Relaxed surfaces of LaNdIrRhO6 (Cm)

Miller indices refer to the conventional cell with roughly a = 9.7 Å, b = 3.3 Å, c = 7.6 Å, beta = 90.2°. A slab's termination, or an adsorbate's site, needn't be the most stable one. Unless it was free, the lattice is the bulk crystal's, which may come from another functional.

A (310) slab (5 Ir, 5 La, 5 Nd, 30 O and 5 Rh atoms), relaxed in r2SCAN with the first 14 atoms held:
50
Lattice="6.9542 0 0 -0.0239 7.5896 0 0 0 26.1264" pbc="T T F"
O 2.891 5.698 11.295
La 5.266 5.692 11.354
Nd 4.034 1.908 12.455
O 6.388 1.897 12.492
O 2.064 0.374 12.807
O 2.057 3.404 12.81
Ir 0.001 0.019 13.067
Rh 6.941 3.774 13.064
O 4.881 4.124 13.33
O 4.877 7.279 13.337
O 0.516 5.69 13.613
La 2.891 5.684 13.672
Nd 1.659 1.9 14.772
O 4.013 1.89 14.809
Nd 1.845 1.94 7.933
O 4.2 1.924 7.879
O 6.754 0.382 8.213
O 6.766 3.454 8.279
Ir 4.754 0.1 8.524
Rh 4.708 3.761 8.541
O 2.618 4.069 8.705
O 2.627 7.375 8.693
La 0.764 5.699 8.878
O 5.335 5.741 8.967
Nd 6.397 1.934 10.127
O 1.797 1.903 10.183
O 4.366 0.352 10.476
O 4.376 3.424 10.522
Ir 2.339 0.014 10.751
Rh 2.324 3.794 10.763
O 0.295 4.167 11.017
O 0.284 7.266 11.014
O 6.656 0.379 15.128
O 6.64 3.369 15.121
Ir 4.611 0.015 15.387
Rh 4.597 3.766 15.373
O 2.558 4.101 15.626
O 2.571 7.301 15.665
La 0.501 5.659 16.03
O 5.073 5.686 15.978
O 1.606 1.86 17.113
Nd 6.188 1.893 17.19
O 4.317 0.257 17.44
O 4.326 3.487 17.429
Rh 2.214 3.794 17.591
Ir 2.168 7.539 17.612
O 0.189 4.058 17.868
O 0.197 7.31 17.949
O 2.663 5.67 18.253
La 4.977 5.655 18.271

A (010) slab (7 Ir, 7 La, 7 Nd, 42 O and 7 Rh atoms), relaxed in r2SCAN:
70
Lattice="7.5896 0 0 0.0437 9.7137 0 0 0 25.5943" pbc="T T F"
O 5.691 0.39 7.322
La 5.676 4.341 7.315
O 1.847 0.391 7.577
Rh 3.824 0.439 7.628
Ir 7.51 0.455 7.681
O 3.652 3.544 8.044
O 4.211 6.21 7.999
O 7.233 6.204 8.011
O 0.224 3.596 8.051
Nd 1.918 7.501 8.068
La 5.699 7.817 8.922
Nd 1.974 2.466 9.242
O 1.917 5.564 9.425
O 7.386 1.045 9.545
O 4.048 1.051 9.549
O 5.74 4.176 9.613
Ir 0.045 4.865 9.578
Rh 3.823 4.869 9.589
O 3.359 8.185 9.729
O 0.485 8.163 9.761
La 5.655 2.246 10.984
O 1.891 0.675 11.099
O 3.425 3.44 11.089
O 0.392 3.472 11.109
O 5.753 8.848 11.089
Ir 0.104 9.574 11.148
Rh 3.771 9.571 11.147
Nd 1.963 7.093 11.249
O 7.31 5.918 11.278
O 4.135 5.979 11.292
O 7.271 1.149 12.797
O 4.141 1.167 12.797
Nd 1.938 2.32 12.797
O 5.735 3.922 12.797
Ir 7.606 4.648 12.797
Rh 3.832 4.651 12.797
O 1.908 5.296 12.797
La 5.672 7.157 12.797
O 3.409 8.348 12.797
O 0.42 8.406 12.797
O 7.31 5.918 14.316
O 4.135 5.979 14.302
Nd 1.963 7.093 14.346
Ir 0.104 9.574 14.446
Rh 3.771 9.571 14.447
O 1.891 0.675 14.495
O 3.425 3.44 14.506
O 0.392 3.472 14.485
O 5.753 8.848 14.506
La 5.655 2.246 14.61
O 0.485 8.163 15.833
O 3.359 8.185 15.865
O 7.386 1.045 16.05
O 4.048 1.051 16.046
O 5.74 4.176 15.981
Ir 0.045 4.865 16.017
Rh 3.823 4.869 16.005
O 1.917 5.564 16.169
Nd 1.974 2.466 16.352
La 5.699 7.817 16.673
O 3.652 3.544 17.55
O 0.224 3.596 17.544
Nd 1.918 7.501 17.526
O 4.211 6.21 17.595
O 7.233 6.204 17.583
Ir 7.51 0.455 17.913
O 1.847 0.391 18.017
Rh 3.824 0.439 17.966
O 5.691 0.39 18.273
La 5.676 4.341 18.28

A (101) slab (4 Ir, 4 La, 4 Nd, 24 O and 4 Rh atoms), relaxed in r2SCAN with the first 16 atoms held:
40
Lattice="3.3181 0 0 0 12.3541 0 0 0 26.6791" pbc="T T F"
O 0 4.987 11.317
La 1.659 3.121 11.844
Rh 1.659 6.188 11.809
Nd 1.659 9.225 11.805
Ir 0 12.343 11.842
O 0 7.414 12.293
O 0 10.55 12.824
O 1.659 0.762 12.892
O 0 3.045 13.804
O 1.659 5.608 13.788
O 1.659 8.819 14.301
Nd 0 0.704 14.789
Ir 1.659 3.821 14.826
La 0 6.954 14.828
Rh 0 10.02 14.793
O 1.659 11.246 15.277
O 1.659 10.239 7.937
O 0 7.66 7.999
O 1.659 1.125 8.364
Rh 0 2.322 8.766
La 0 11.576 8.779
Nd 0 5.442 8.908
Ir 1.659 8.485 8.89
O 1.659 3.707 9.049
O 1.659 6.684 9.874
O 0 9.269 9.924
O 0 1.787 10.844
O 1.659 11.567 10.835
O 1.659 2.021 15.783
O 0 4.59 15.854
O 0 9.508 16.746
O 1.659 6.904 16.755
O 0 0.23 17.473
La 1.659 10.764 17.742
Rh 1.659 1.592 17.824
Nd 1.659 4.657 17.835
Ir 0 7.702 17.771
O 0 2.778 18.274
O 0 5.935 18.711
O 1.659 8.526 18.657

A (201) slab (6 Ir, 6 La, 6 Nd, 36 O and 6 Rh atoms), relaxed in r2SCAN with the first 20 atoms held:
60
Lattice="6.6362 0 0 -1.6591 9.029 0 0 0 27.0429" pbc="T T F"
O 1.659 4.212 11.92
O 4.977 4.212 11.92
O 0 8.618 11.903
O 3.318 8.618 11.903
Nd 0 6.083 12.058
Nd 3.318 6.083 12.058
O 0 2.014 12.734
O 3.318 2.014 12.734
Ir 1.659 9.013 13.123
Ir 4.977 9.013 13.123
O 1.659 6.997 13.457
O 4.977 6.997 13.457
La 1.659 2.94 14.161
La 4.977 2.94 14.161
O 0 4.875 14.28
O 3.318 4.875 14.28
O 1.659 0.367 14.369
O 4.977 0.367 14.369
Rh 1.659 5.846 15.14
Rh 4.977 5.846 15.14
O 0 1.909 7.944
O 3.318 1.913 7.926
O 1.659 5.871 7.953
O 4.977 5.867 7.954
Nd 1.658 3.365 8.08
Nd 4.978 3.365 8.082
O -0.007 8.201 8.646
O 3.324 8.2 8.647
Ir 0 6.297 9.045
Ir 3.318 6.297 9.045
O 3.317 4.348 9.485
O 0.001 4.35 9.486
La 3.318 0.312 9.717
La 0 0.31 9.755
O 1.66 2.246 10.259
O 4.976 2.247 10.259
O 1.659 6.708 10.255
O 4.977 6.703 10.258
Rh 0 3.193 11.102
Rh 3.318 3.192 11.101
O 0.004 2.226 16
O 3.315 2.256 15.994
O 0.02 6.826 16.013
O 3.298 6.825 16.015
Nd 1.658 8.795 16.076
Nd 4.978 8.69 16.265
O 4.975 4.63 16.774
O 1.658 4.685 16.817
Ir 4.98 2.65 17.219
Ir 1.656 2.669 17.23
O 1.654 0.703 17.54
O 4.984 0.691 17.55
La -0.019 5.539 18.234
La 3.334 5.537 18.239
O -0.011 3.071 18.33
O 3.328 3.079 18.338
O 4.977 7.332 18.405
Rh 0.481 8.271 18.851
Rh 2.832 8.266 18.855
O 1.652 6.686 19.542
